Relaxed crystal structures

Cs7Fe4F15 (P21/c), relaxed in r2SCAN+U:
{"group": "P2_1/c", "cell": {"a": 7.822, "b": 11.065, "c": 11.89, "beta": 92.39}, "sites": [["Cs", "2a", 0, 0, 0], ["Cs", "4e", 0.1582, 0.1511, 0.3039], ["Cs", "4e", 0.3281, 0.0021, 0.6686], ["Cs", "4e", 0.4996, 0.1805, 0.0275], ["Fe", "4e", 0.0771, 0.6647, 0.929], ["Fe", "4e", 0.2634, 0.672, 0.7271], ["F", "2c", 0, 0, 0.5], ["F", "4e", 0.0248, 0.6031, 0.7546], ["F", "4e", 0.1499, 0.2366, 0.5598], ["F", "4e", 0.1706, 0.7362, 0.0825], ["F", "4e", 0.1739, 0.6834, 0.3351], ["F", "4e", 0.3105, 0.591, 0.8972], ["F", "4e", 0.3365, 0.5204, 0.6408], ["F", "4e", 0.4933, 0.7439, 0.726]]}
